Relaxed structures from a DFT study of Mn on Ti's site in TiSi2 (Fddd)

They can include metastable forms and reference structures, such as a clean host or a free molecule. Learned potentials proposed many of the starting structures, and made any amorphous part.

A periodic cell (MnSi64Ti31, net moment 1.3 μB), relaxed in r2SCAN:
96
Lattice="0 8.2282 -8.5201 0 -8.2282 -8.5201 -9.5583 8.2282 0" pbc="T T T"
Si -1.195 -0.719 -14.91
Ti -1.195 2.057 -14.91
Si -3.586 3.401 -14.91
Si -5.979 4.838 -14.91
Ti -8.368 6.169 -14.911
Si -8.362 8.941 -14.91
Si 0 -2.791 -12.775
Si -2.391 -1.335 -12.776
Ti 0 -0.003 -12.779
Si -2.396 1.338 -12.781
Si -4.776 2.776 -12.779
Ti -7.185 4.1 -12.789
Ti -2.39 4.117 -12.779
Si -4.784 5.453 -12.784
Si -7.163 6.889 -12.784
Si -7.172 9.567 -12.779
Si -9.552 11.004 -12.781
Si -1.197 -4.841 -10.653
Ti -1.198 -2.057 -10.65
Si -3.587 -0.715 -10.655
Si -5.974 0.716 -10.65
Ti -8.372 2.058 -10.66
Si -5.974 3.393 -10.65
Si -8.361 4.836 -10.651
Ti -5.974 6.171 -10.65
Ti -1.191 6.171 -10.65
Si -3.587 7.507 -10.651
Si -5.974 8.949 -10.65
Si -8.361 13.057 -10.655
Si -1.197 0.727 -10.647
Ti -3.576 2.058 -10.641
Si -1.192 3.387 -10.647
Si -3.587 4.836 -10.649
Si -8.361 7.507 -10.649
Ti -8.372 10.284 -10.641
Si -2.396 -5.452 -8.519
Ti 0 -4.112 -8.521
Si -2.391 -2.779 -8.524
Si -4.777 -1.343 -8.523
Si 0 -1.323 -8.525
Ti -7.165 0.001 -8.518
Ti -2.386 -0.008 -8.523
Si -9.552 1.338 -8.519
Si -4.778 1.341 -8.524
Si -0.019 1.334 -8.477
Si -7.172 2.776 -8.522
Si -2.37 2.78 -8.477
Ti -4.763 4.1 -8.512
Ti -0.003 4.122 -8.523
Si -2.389 5.437 -8.525
Si -7.163 5.453 -8.516
Si -4.784 6.889 -8.516
Ti -7.185 8.243 -8.512
Ti -2.39 8.226 -8.521
Si -4.776 9.567 -8.522
Si -7.17 11.001 -8.524
Ti -4.783 12.342 -8.518
Si -7.171 13.685 -8.523
Si -9.557 15.122 -8.524
Si -1.195 -3.395 -6.39
Ti -3.58 -2.055 -6.391
Si -5.969 -0.724 -6.39
Si -1.195 -0.734 -6.39
Si -3.59 0.707 -6.406
Ti -5.963 2.057 -6.39
Mn -1.195 2.057 -6.39
Si -8.362 3.401 -6.39
Si -3.59 3.407 -6.374
Si -5.969 4.838 -6.39
Si -1.195 4.848 -6.39
Ti -8.368 6.173 -6.389
Ti -3.58 6.169 -6.389
Si -5.979 7.504 -6.39
Si -8.357 8.935 -6.374
Si -3.586 8.941 -6.39
Ti -5.985 10.285 -6.39
Si -8.357 11.635 -6.406
Si -2.389 -1.323 -4.255
Ti -4.763 0.014 -4.269
Ti -0.003 -0.008 -4.257
Si -2.37 1.334 -4.303
Si -4.778 2.773 -4.256
Si -0.019 2.78 -4.303
Ti -7.165 4.114 -4.262
Ti -2.386 4.122 -4.257
Si -9.557 5.449 -4.256
Si -4.777 5.457 -4.258
Si -7.171 6.885 -4.258
Ti -4.783 8.229 -4.262
Si -7.17 9.569 -4.256
Si -1.192 0.727 -2.133
Ti -3.576 2.056 -2.139
Si -5.974 3.398 -2.13
Si -3.587 4.829 -2.125
Ti -5.974 6.171 -2.13
Si -8.361 7.513 -2.125
